Relaxed structures from a DFT study of these cases:
- Al on Ga's site with added H near the interface of amorphous Al2O3 on amorphous InGaZnO4
- Al on Ga's site near the interface of amorphous Al2O3 on amorphous InGaZnO4

They can include metastable forms and reference structures, such as a clean host or a free molecule. Learned potentials proposed many of the starting structures, and made any amorphous part.

A periodic cell (Al52Ga20HIn20O158Zn20, charge +1), relaxed in r2SCAN:
271
Lattice="11 0 0 0 11 0 0 0 25.6374" pbc="T T T"
O 7.602 9.461 0.227
O 0.302 9.905 0.249
Ga 8.319 3.729 0.306
In 2.6 3.933 0.478
Zn 6.955 0.231 0.648
Zn 3.576 0.51 0.66
O 5.741 7.169 0.668
Ga 5.725 5.285 1.07
O 8.996 5.3 1.101
In 10.969 6.128 1.14
In 3.603 7.49 1.074
O 1.411 7.699 1.128
In 9.437 9.066 1.06
O 5.883 3.21 1.171
O 3.87 5.362 1.321
O 3.122 2.183 1.619
O 9.094 2.641 1.614
Zn 10.996 2.882 1.63
O 3.375 9.784 1.579
O 0.441 0.965 1.748
Zn 1.5 9.62 1.837
O 0.947 4.46 2.167
O 5.85 0.252 2.33
O 8.84 10.568 2.486
Ga 5.815 2.078 2.551
O 9.668 7.51 2.551
O 6.434 5.524 2.877
Zn 8.497 5.763 2.965
Ga 10.409 0.29 3.095
O 4.336 7.675 3.082
Ga 2.856 1.991 3.405
Zn 8.84 2.851 3.505
O 0.436 9.711 3.494
In 4.317 9.852 3.468
O 1.111 6.714 3.718
O 7.159 2.049 3.828
O 4.614 2.658 3.874
Zn 5.023 4.65 3.942
Ga 1.391 4.866 3.933
Ga 10.779 7.963 3.967
O 2.94 0.33 4.128
In 7.425 10.882 4.128
O 9.349 4.502 4.3
Zn 2.936 7.099 4.292
In 6.087 7.3 4.265
O 1.668 2.986 4.35
O 6.073 9.355 4.443
O 10.119 1.453 4.497
O 3.251 5.156 4.548
Zn 1.643 10.166 5.019
O 7.943 6.86 5.076
O 3.005 8.82 5.136
Ga 5.713 2.34 5.472
O 8.794 10.057 5.526
Zn 0.053 2.99 5.591
O 6.216 4.149 5.566
O 0.859 4.877 5.845
O 10.694 8.114 5.773
O 6.593 0.829 5.93
In 8.303 4.958 6.03
O 5.066 6.817 6.086
In 2.758 3.934 6.298
In 9.784 0.566 6.514
O 4.124 2.244 6.551
In 8.712 8.227 6.62
Zn 0.366 6.513 6.682
O 0.851 10.726 6.713
In 3.91 8.274 6.949
O 9.628 2.694 6.99
Zn 2.702 0.868 7.088
O 1.428 2.462 7.118
Zn 5.524 5.261 7.148
O 4.161 10.364 7.327
O 9.505 6.25 7.371
O 1.783 7.653 7.593
In 6.371 10.8 7.673
O 7.063 8.784 7.834
Ga 0.807 9.25 7.846
O 3.947 4.449 7.95
O 7.385 4.571 7.953
O 8.436 0.433 8.165
In 8.057 2.59 8.523
Ga 4.378 2.674 8.502
O 6.065 1.885 8.607
O 10.107 8.998 8.564
In 0.274 2.996 8.775
Zn 8.87 5.494 9.042
O 3.296 1.141 9.103
H 6.531 5.489 9.122
O 4.245 8.296 9.075
Ga 3.879 10.193 9.225
O 5.763 6.075 9.302
O 1.952 9.701 9.324
O 10.954 1.05 9.459
Zn 2.218 7.586 9.562
O 9.502 3.763 9.65
In 6.331 8.197 9.704
O 5.699 10.412 9.816
O 1.704 3.856 9.99
In 9.327 10.969 10.031
Zn 1.624 0.44 10.107
Ga 9.963 7.908 10.102
O 8.286 7.03 10.184
O 4.527 3.361 10.334
O 0.425 6.862 10.322
Zn 6.077 1.301 10.539
Ga 4.552 5.204 10.489
O 8.034 1.557 10.579
O 3.155 6.431 10.768
Ga 2.87 2.924 11.161
O 9.732 9.361 11.269
In 1.194 5.292 11.572
O 2.156 1.339 11.68
In 9.185 2.836 11.764
O 3.403 9.372 11.811
O 5.917 8.475 11.933
O 5.416 5.927 12.021
Zn 7.547 6.29 11.991
Ga 4.223 7.53 11.965
O 5.204 1.235 12.228
O 10.96 3.668 12.259
O 2.926 4.245 12.415
O 8.112 4.539 12.372
Zn 5.011 10.339 12.391
O 10.115 1.029 12.717
Ga 0.931 1.236 13.039
Ga 9.816 8.941 13.082
O 8.312 7.759 13.185
Ga 2.304 9.124 13.316
O 0.561 8.267 13.366
Zn 4.34 4.886 13.485
O 3.273 7.364 13.499
O 0.659 5.596 13.618
Ga 5.94 2.036 13.674
O 7.802 2.183 13.726
Ga 6.71 8.443 13.77
O 1.531 10.736 13.915
O 5.886 3.838 14
Al 7.757 4.07 14.043
O 6.259 10.197 14.043
Al 0.088 3.995 14.06
O 1.03 2.511 14.304
Al 0.677 6.981 14.613
O 9.505 9.93 14.576
In 9.313 1.058 14.772
O 9.448 3.811 14.813
O 7.48 5.596 15.01
O 3.151 9.248 15.086
O 5.758 7.619 15.209
O 4.148 5.709 15.338
Al 3.667 7.522 15.322
O 5.333 1.455 15.361
O 10.225 7.233 15.564
O 1.993 6.79 15.727
Al 1.979 10.438 15.659
Al 6.191 10.931 15.659
O 3.095 3.417 15.808
Al 5.852 5.707 15.828
O 0.681 4.268 16.043
Al 8.667 6.489 16.031
Al 9.859 8.97 16.044
Al 1.429 2.522 16.061
Al 2.459 5.061 16.076
O 7.837 0.304 16.201
O 2.278 1.007 16.297
O 8.215 8.246 16.342
O 10.549 1.873 16.424
Al 4.614 2.769 16.403
O 0.491 9.66 16.363
Al 9.833 3.569 16.645
O 5.77 4.109 16.759
O 5.549 9.751 16.785
Al 6.546 8.23 16.931
O 8.093 2.797 17.214
O 8.943 5.139 17.17
O 3.977 7.665 17.282
O 6.671 6.403 17.355
Al 7.304 4.309 17.614
O 2.747 10.162 17.675
Al 7.917 1.143 17.761
O 2.533 5.214 17.844
Al 4.209 9.31 17.844
O 4.315 1.946 17.92
O 1.552 2.586 18.043
Al 2.654 1.06 18.136
Al 1.001 9.582 18.08
Al 2.755 6.876 18.333
O 10.332 3.509 18.479
O 6.502 0.533 18.634
Al 10.905 1.791 18.647
Al 1.175 4.306 18.641
O 1.396 7.948 18.56
O 10.208 9.093 18.556
O 9.345 0.809 18.739
O 6.774 8.508 18.707
O 0.894 0.21 18.821
O 0.136 5.745 18.881
Al 7.227 6.79 19.139
Al 9.476 5.044 19.208
O 7.492 4.737 19.319
O 8.964 6.831 19.321
Al 10.716 7.437 19.273
Al 5.139 1.518 19.463
O 4.571 9.343 19.626
Al 9.496 10.3 19.651
Al 6.402 9.972 19.788
O 3.357 0.89 19.876
O 3.483 6.736 19.941
O 1.901 4.24 20.34
O 5.975 6.388 20.341
O 0.467 1.918 20.441
O 6.014 2.801 20.446
O 8.011 10.183 20.509
Al 0.995 0.199 20.713
Al 4.866 7.761 20.738
Al 6.179 4.622 20.78
O 2.089 9.757 20.845
O 5.586 0.353 20.871
O 9.795 4.704 20.936
Al 3.778 10.476 20.938
O 0.129 7.474 21.002
Al 2.974 5.472 21.056
O 10.465 10.37 21.078
Al 1.323 2.995 21.474
O 6.221 8.778 21.455
O 4.404 4.573 21.63
Al 6.623 1.655 21.81
Al 0.08 5.778 21.81
Al 1.687 8.169 21.77
O 3.636 8.232 22.008
Al 7.614 9.61 22.133
O 8.292 2.333 22.244
O 1.848 6.274 22.155
O 7.215 4.849 22.294
Al 8.898 4.185 22.384
O 1.021 0.473 22.527
O 2.719 2.453 22.496
O 0.456 3.967 22.633
O 3.889 10.925 22.753
Al 4.17 3.367 22.909
Al 10.631 10.238 22.867
O 7.009 0.095 23.004
O 9.084 9.071 22.987
O 5.638 2.397 23.12
O 9.812 5.931 23.09
Al 2.493 0.85 23.302
O 0.791 8.857 23.275
O 5.052 6.426 23.618
Al 4.17 7.896 23.634
Al 6.608 5.747 23.706
Al 5.371 10.814 23.732
Al 9.303 7.456 23.758
Al 8.729 1.71 23.864
O 10.024 0.521 24.189
O 9.336 3.53 24.206
O 7.607 7.153 24.193
Al 0.122 3.924 24.327
O 5.385 9.111 24.253
O 4.089 3.471 24.678
O 2.854 8.034 24.767
O 2.168 0.522 24.962
Al 5.739 2.637 25.01
Al 1.071 8.389 25.01
O 6.722 4.593 25.093
O 5.22 0.801 25.218
O 7.527 1.938 25.174
O 1.025 5.138 25.204
O 10.289 7.656 25.229
Al 6.584 8.205 25.202
O 0.607 2.568 25.347
Al 0.466 0.734 25.505

A periodic cell (Al52Ga20HIn20O158Zn20, charge +1), relaxed in r2SCAN:
271
Lattice="11 0 0 0 11 0 0 0 25.6374" pbc="T T T"
O 7.566 9.472 0.23
O 0.271 9.915 0.24
Ga 8.292 3.744 0.309
In 2.569 3.945 0.478
Zn 6.939 0.249 0.678
Zn 3.546 0.541 0.671
O 5.722 7.174 0.693
Ga 5.687 5.286 1.083
O 8.959 5.313 1.119
In 10.933 6.14 1.148
In 3.57 7.501 1.077
O 1.377 7.713 1.133
In 9.403 9.078 1.053
O 5.847 3.226 1.183
O 3.833 5.376 1.318
O 3.092 2.21 1.643
O 9.066 2.651 1.617
Zn 10.969 2.894 1.627
O 3.341 9.812 1.583
O 0.409 0.976 1.733
Zn 1.466 9.639 1.832
O 0.913 4.471 2.177
O 5.824 0.296 2.358
O 8.78 10.601 2.457
Ga 5.774 2.123 2.587
O 9.624 7.529 2.557
O 6.386 5.516 2.905
Zn 8.467 5.774 2.989
Ga 10.357 0.307 3.064
O 4.281 7.692 3.08
Ga 2.81 2.03 3.429
Zn 8.806 2.874 3.501
O 0.384 9.734 3.481
In 4.254 9.873 3.481
O 1.077 6.733 3.726
O 7.113 2.115 3.872
O 4.573 2.694 3.918
Ga 1.346 4.886 3.943
Zn 4.985 4.676 3.999
Ga 10.749 7.985 3.961
O 2.889 0.365 4.133
In 7.356 10.916 4.112
In 6.052 7.324 4.224
O 9.322 4.521 4.309
Zn 2.909 7.107 4.315
O 1.611 3.005 4.391
O 6.026 9.368 4.421
O 10.094 1.472 4.466
O 3.2 5.16 4.575
Zn 1.569 10.223 5.015
O 7.865 6.824 5.097
O 2.916 8.863 5.107
Ga 5.654 2.369 5.529
O 8.73 10.074 5.491
Zn 10.922 3.083 5.612
O 6.139 4.195 5.712
O 10.625 8.134 5.766
O 6.496 0.819 5.922
O 0.803 4.912 5.854
O 4.932 6.899 6.004
In 8.255 4.9 6.069
In 2.662 3.912 6.308
In 9.704 0.619 6.439
O 4.043 2.255 6.585
In 8.646 8.223 6.577
Zn 0.305 6.547 6.686
O 0.783 10.756 6.723
O 9.334 2.788 6.81
In 3.815 8.349 6.925
Zn 2.617 0.884 7.13
O 1.276 2.478 7.143
Zn 5.276 5.421 7.152
O 4.103 10.401 7.336
O 9.45 6.245 7.368
O 1.718 7.693 7.594
In 6.34 10.811 7.683
O 7.04 8.801 7.813
Ga 0.76 9.297 7.882
O 3.824 4.445 7.983
O 8.446 0.438 8.14
O 7.446 4.547 8.118
Ga 4.346 2.678 8.53
O 6.054 1.903 8.601
In 8.085 2.553 8.573
O 10.08 9.032 8.632
H 6.748 5.136 8.666
In 0.374 2.982 8.934
O 4.207 8.299 9.044
O 3.251 1.162 9.112
Zn 8.984 5.496 9.102
O 5.79 6.026 9.097
Ga 3.86 10.195 9.238
O 1.93 9.71 9.344
O 10.968 1.042 9.546
Zn 2.2 7.569 9.553
In 6.302 8.077 9.629
O 9.568 3.728 9.655
O 5.675 10.415 9.799
In 9.334 10.913 9.994
O 1.787 3.888 10.067
Zn 1.642 0.415 10.199
O 8.308 7.02 10.196
Ga 9.97 7.915 10.161
O 4.551 3.393 10.347
Ga 4.618 5.256 10.318
O 0.417 6.833 10.326
Zn 6.08 1.293 10.531
O 8.05 1.521 10.579
O 3.166 6.413 10.747
Ga 2.943 2.957 11.253
O 9.755 9.368 11.316
In 1.224 5.302 11.625
O 2.189 1.369 11.723
In 9.198 2.793 11.798
O 3.396 9.376 11.792
O 5.452 5.934 11.913
Ga 4.234 7.529 11.925
O 5.917 8.483 11.908
Zn 7.558 6.274 11.974
O 5.2 1.243 12.218
O 10.979 3.644 12.269
O 8.151 4.53 12.374
Zn 5.024 10.335 12.364
O 2.897 4.235 12.542
O 10.126 1.02 12.762
Ga 0.943 1.244 13.061
Ga 9.817 8.947 13.128
O 8.315 7.756 13.192
Ga 2.315 9.115 13.312
Zn 4.395 4.938 13.427
O 0.568 8.266 13.388
O 3.307 7.355 13.476
O 0.595 5.609 13.633
Ga 5.94 2.048 13.664
O 7.803 2.176 13.721
Ga 6.706 8.441 13.75
O 1.55 10.733 13.911
O 5.904 3.855 13.977
Al 7.772 4.069 14.041
O 6.257 10.196 14.03
Al 0.085 3.987 14.073
O 1.016 2.503 14.337
Al 0.662 6.986 14.64
O 9.51 9.926 14.626
In 9.316 1.057 14.798
O 9.447 3.783 14.829
O 7.493 5.594 15.012
O 3.159 9.236 15.079
O 5.76 7.616 15.2
O 5.33 1.46 15.348
O 4.16 5.703 15.329
Al 3.683 7.514 15.31
O 10.229 7.238 15.614
Al 6.185 10.931 15.645
O 2.008 6.783 15.711
Al 1.992 10.434 15.652
O 3.094 3.412 15.825
Al 5.859 5.696 15.82
Al 8.661 6.494 16.049
Al 1.434 2.522 16.082
O 0.681 4.269 16.056
Al 2.473 5.058 16.072
Al 9.862 8.974 16.11
O 7.822 0.313 16.206
O 2.28 1.002 16.302
Al 4.613 2.762 16.404
O 8.207 8.246 16.358
O 0.514 9.657 16.362
O 10.551 1.868 16.464
Al 9.831 3.567 16.66
O 5.773 4.099 16.75
O 5.546 9.753 16.777
Al 6.535 8.227 16.926
O 8.089 2.795 17.232
O 8.936 5.135 17.18
O 3.98 7.665 17.284
O 6.665 6.398 17.352
Al 7.297 4.306 17.62
O 2.757 10.163 17.685
Al 7.903 1.14 17.77
O 2.53 5.219 17.843
Al 4.217 9.309 17.848
O 4.318 1.94 17.921
Al 2.656 1.059 18.141
O 1.554 2.585 18.051
Al 1.016 9.585 18.075
Al 2.754 6.879 18.332
O 10.33 3.511 18.489
O 10.19 9.093 18.51
O 6.493 0.528 18.645
Al 10.896 1.786 18.633
Al 1.168 4.308 18.637
O 1.39 7.95 18.56
O 9.334 0.801 18.741
O 6.751 8.505 18.707
O 0.889 0.206 18.821
O 0.127 5.747 18.878
Al 7.212 6.788 19.139
Al 9.467 5.047 19.206
O 7.476 4.742 19.324
O 8.952 6.837 19.313
Al 10.707 7.437 19.26
Al 5.131 1.517 19.469
O 4.562 9.346 19.634
Al 9.485 10.288 19.641
Al 6.391 9.969 19.793
O 3.352 0.895 19.881
O 3.47 6.74 19.945
O 1.885 4.244 20.34
O 5.961 6.392 20.345
O 0.453 1.915 20.438
O 5.997 2.806 20.453
O 8.003 10.169 20.51
Al 0.981 0.199 20.711
Al 4.852 7.764 20.744
Al 6.161 4.628 20.785
O 2.081 9.762 20.848
O 5.578 0.355 20.88
O 9.774 4.714 20.937
Al 3.769 10.481 20.945
O 0.113 7.482 20.991
Al 2.955 5.476 21.058
O 10.457 10.354 21.067
Al 1.3 2.999 21.472
O 6.205 8.78 21.465
O 4.386 4.58 21.639
Al 6.601 1.661 21.82
Al 0.058 5.788 21.806
Al 1.67 8.174 21.769
O 3.619 8.232 22.013
Al 7.595 9.617 22.139
O 8.269 2.341 22.249
O 1.826 6.279 22.154
O 7.193 4.857 22.302
Al 8.877 4.193 22.385
O 1 0.47 22.528
O 2.696 2.457 22.496
O 0.433 3.971 22.632
O 3.874 10.931 22.761
Al 4.146 3.37 22.913
Al 10.612 10.239 22.862
O 6.992 0.102 23.016
O 9.065 9.078 22.992
O 5.615 2.401 23.129
O 9.793 5.94 23.09
Al 2.472 0.853 23.302
O 0.769 8.856 23.275
O 5.028 6.434 23.639
Al 4.144 7.902 23.641
Al 6.583 5.751 23.714
Al 5.353 10.821 23.749
Al 9.277 7.462 23.761
Al 8.701 1.717 23.869
O 10.001 0.532 24.184
O 9.311 3.543 24.211
O 7.583 7.158 24.202
Al 0.096 3.938 24.325
O 5.357 9.116 24.265
O 4.061 3.474 24.684
O 2.826 8.042 24.773
O 2.145 0.538 24.964
Al 5.714 2.644 25.02
Al 1.042 8.395 25.012
O 6.694 4.597 25.102
O 5.198 0.81 25.235
O 7.503 1.951 25.184
O 0.991 5.153 25.21
O 10.259 7.662 25.233
Al 6.554 8.207 25.212
O 0.585 2.584 25.345
Al 0.439 0.746 25.494

A periodic cell (Al52Ga20HIn20O158Zn20, charge +1), relaxed in r2SCAN:
271
Lattice="11 0 0 0 11 0 0 0 25.6374" pbc="T T T"
O 7.594 9.467 0.241
Ga 8.296 3.721 0.314
O 0.285 9.91 0.258
In 2.584 3.937 0.489
Zn 6.919 0.23 0.64
Zn 3.564 0.511 0.661
O 5.725 7.173 0.663
Ga 5.713 5.291 1.074
O 8.987 5.294 1.088
In 10.958 6.128 1.131
In 3.59 7.496 1.081
O 1.399 7.702 1.126
In 9.427 9.071 1.086
O 5.883 3.213 1.178
O 3.858 5.367 1.328
O 3.114 2.184 1.617
O 9.067 2.636 1.63
Zn 10.97 2.881 1.643
O 3.369 9.781 1.577
O 0.42 0.966 1.766
Zn 1.495 9.624 1.837
O 0.932 4.458 2.163
O 5.822 0.254 2.309
Ga 5.818 2.07 2.554
O 9.677 7.493 2.553
O 8.851 10.54 2.553
O 6.435 5.532 2.877
Zn 8.495 5.741 2.952
Ga 10.421 0.286 3.139
O 4.355 7.685 3.085
Ga 2.867 1.986 3.405
Zn 8.841 2.821 3.532
O 0.45 9.7 3.5
In 4.342 9.862 3.455
O 1.143 6.708 3.713
O 7.15 2.022 3.845
O 4.622 2.656 3.878
Zn 5.032 4.65 3.946
Ga 1.393 4.858 3.929
Ga 10.801 7.944 3.96
O 2.956 0.327 4.129
In 7.474 10.886 4.212
O 1.668 2.975 4.338
O 9.329 4.494 4.293
Zn 2.964 7.096 4.307
In 6.109 7.317 4.267
O 6.096 9.376 4.446
O 10.102 1.432 4.549
O 3.256 5.147 4.548
Zn 1.662 10.15 5.013
O 7.954 6.879 5.096
O 3.036 8.821 5.146
Ga 5.73 2.332 5.478
Zn 0.061 2.939 5.592
O 6.224 4.146 5.564
O 8.814 10.08 5.644
O 0.848 4.851 5.832
O 10.719 8.095 5.761
O 6.653 0.864 6.001
In 8.3 4.97 6.024
O 5.071 6.806 6.072
In 2.757 3.926 6.287
O 4.129 2.243 6.542
In 9.818 0.538 6.69
Zn 0.383 6.494 6.672
In 8.75 8.22 6.664
O 0.895 10.71 6.718
O 9.652 2.674 7.045
In 3.952 8.277 6.956
Zn 2.725 0.847 7.068
O 1.444 2.454 7.117
Zn 5.52 5.252 7.134
O 4.205 10.36 7.345
O 9.523 6.213 7.36
O 1.827 7.614 7.579
In 6.421 10.807 7.735
O 7.049 8.773 7.836
Ga 0.837 9.204 7.812
O 3.942 4.449 7.953
O 7.382 4.572 7.955
O 8.449 0.428 8.349
In 8.04 2.597 8.541
Ga 4.356 2.67 8.492
O 10.136 8.893 8.462
O 6.042 1.897 8.617
In 0.267 3.017 8.756
Zn 8.863 5.515 9.037
O 3.293 1.136 9.086
H 6.532 5.482 9.092
O 4.255 8.286 9.094
Ga 3.882 10.181 9.232
O 5.771 6.076 9.289
O 1.956 9.685 9.308
O 10.942 1.039 9.372
Zn 2.207 7.574 9.556
O 9.505 3.796 9.661
In 6.338 8.205 9.708
O 5.68 10.423 9.874
Zn 1.616 0.454 10.033
O 1.675 3.882 9.995
Ga 9.956 7.946 10.061
O 8.28 7.049 10.179
O 4.493 3.363 10.343
O 0.411 6.888 10.339
In 9.353 0.19 10.357
Ga 4.544 5.211 10.441
Zn 5.998 1.364 10.548
O 7.931 1.72 10.637
O 3.134 6.41 10.765
Ga 2.832 2.948 11.168
O 9.711 9.363 11.258
O 2.121 1.343 11.634
In 1.172 5.316 11.585
In 9.149 2.987 11.741
O 3.396 9.361 11.798
O 5.385 5.914 12.003
Zn 7.504 6.354 11.983
Ga 4.205 7.519 11.957
O 5.912 8.453 11.951
O 5.164 1.238 12.252
O 10.964 3.658 12.279
O 8.097 4.629 12.419
Zn 5.015 10.333 12.351
O 10.067 0.995 12.477
O 2.857 4.221 12.472
Ga 0.869 1.225 12.956
Ga 9.799 8.938 13.069
O 8.293 7.783 13.208
Ga 2.282 9.123 13.291
O 0.536 8.27 13.369
Zn 4.322 4.877 13.464
O 3.246 7.363 13.489
O 0.59 5.61 13.619
Ga 5.934 2.032 13.679
O 7.803 2.199 13.722
Ga 6.687 8.457 13.792
O 1.483 10.74 13.864
O 5.872 3.835 13.997
O 6.242 10.213 14.047
Al 0.057 3.999 14.083
Al 7.725 4.099 14.064
O 0.857 2.415 14.313
O 9.502 9.98 14.544
Al 0.636 6.99 14.619
In 9.293 1.092 14.77
O 9.407 3.821 14.83
O 7.441 5.617 15.028
O 3.099 9.253 15.072
O 5.718 7.63 15.217
O 4.116 5.71 15.327
Al 3.628 7.528 15.312
O 5.323 1.469 15.369
O 10.188 7.262 15.571
Al 1.924 10.451 15.614
O 1.961 6.787 15.719
Al 6.17 10.941 15.666
O 3.054 3.404 15.772
Al 5.812 5.729 15.837
O 0.661 4.259 15.993
Al 8.631 6.513 16.041
Al 9.819 9.005 16.026
Al 1.383 2.51 16.051
Al 2.434 5.056 16.057
O 7.821 0.316 16.203
O 2.239 1.003 16.282
O 8.173 8.28 16.32
Al 4.581 2.779 16.395
O 0.452 9.684 16.352
O 10.497 1.878 16.456
Al 9.78 3.575 16.659
O 5.728 4.128 16.764
O 5.514 9.762 16.786
Al 6.513 8.247 16.936
O 8.051 2.816 17.222
O 8.913 5.156 17.174
O 3.944 7.671 17.274
O 6.649 6.42 17.36
Al 7.265 4.332 17.62
O 2.718 10.174 17.683
Al 7.888 1.156 17.765
O 2.5 5.212 17.827
Al 4.174 9.317 17.844
O 4.279 1.957 17.912
O 1.52 2.593 18.027
Al 2.622 1.062 18.129
Al 0.974 9.595 18.068
Al 2.721 6.877 18.323
O 10.305 3.524 18.478
O 1.366 7.956 18.541
O 6.469 0.544 18.628
Al 10.873 1.8 18.643
O 10.183 9.108 18.555
O 9.31 0.824 18.75
Al 1.152 4.309 18.65
O 6.751 8.522 18.708
O 0.862 0.22 18.816
O 0.116 5.754 18.882
Al 7.203 6.806 19.148
Al 9.452 5.059 19.211
O 7.466 4.755 19.323
O 8.942 6.846 19.317
Al 10.695 7.45 19.27
Al 5.107 1.531 19.458
O 4.544 9.351 19.625
Al 9.471 10.311 19.654
Al 6.373 9.984 19.79
O 3.327 0.903 19.872
O 3.452 6.741 19.932
O 1.883 4.242 20.34
O 5.946 6.401 20.342
O 0.445 1.93 20.434
O 5.989 2.813 20.44
O 7.984 10.192 20.508
Al 0.971 0.209 20.71
Al 4.836 7.771 20.737
Al 6.153 4.634 20.786
O 2.065 9.766 20.843
O 5.557 0.366 20.866
O 9.771 4.717 20.936
Al 3.751 10.49 20.935
O 0.109 7.486 20.998
Al 2.95 5.48 21.056
O 10.44 10.382 21.08
Al 1.301 2.999 21.478
O 6.193 8.79 21.452
O 4.38 4.582 21.63
Al 6.599 1.667 21.808
Al 0.055 5.79 21.812
Al 1.665 8.179 21.773
O 3.61 8.233 22.009
Al 7.591 9.617 22.133
O 8.271 2.341 22.242
O 1.822 6.28 22.153
O 7.194 4.859 22.295
Al 8.879 4.193 22.387
O 1 0.487 22.523
O 2.698 2.463 22.502
O 0.428 3.97 22.634
O 3.864 10.931 22.75
Al 4.149 3.38 22.915
Al 10.61 10.249 22.869
O 6.984 0.104 22.998
O 9.061 9.079 22.986
O 5.619 2.412 23.117
O 9.789 5.943 23.091
Al 2.47 0.858 23.306
O 0.771 8.868 23.277
O 5.033 6.432 23.612
Al 4.153 7.902 23.636
Al 6.589 5.755 23.71
Al 5.349 10.82 23.726
Al 9.283 7.467 23.764
Al 8.712 1.717 23.861
O 10.005 0.526 24.189
O 9.316 3.534 24.205
O 7.588 7.161 24.197
Al 0.103 3.921 24.33
O 5.373 9.118 24.253
O 4.071 3.48 24.684
O 2.838 8.043 24.768
O 2.147 0.527 24.965
Al 5.723 2.647 25.011
Al 1.055 8.398 25.013
O 6.701 4.596 25.093
O 5.199 0.81 25.206
O 7.51 1.942 25.172
O 1.014 5.136 25.198
O 10.272 7.665 25.233
Al 6.572 8.216 25.208
O 0.579 2.568 25.357
Al 0.446 0.737 25.518
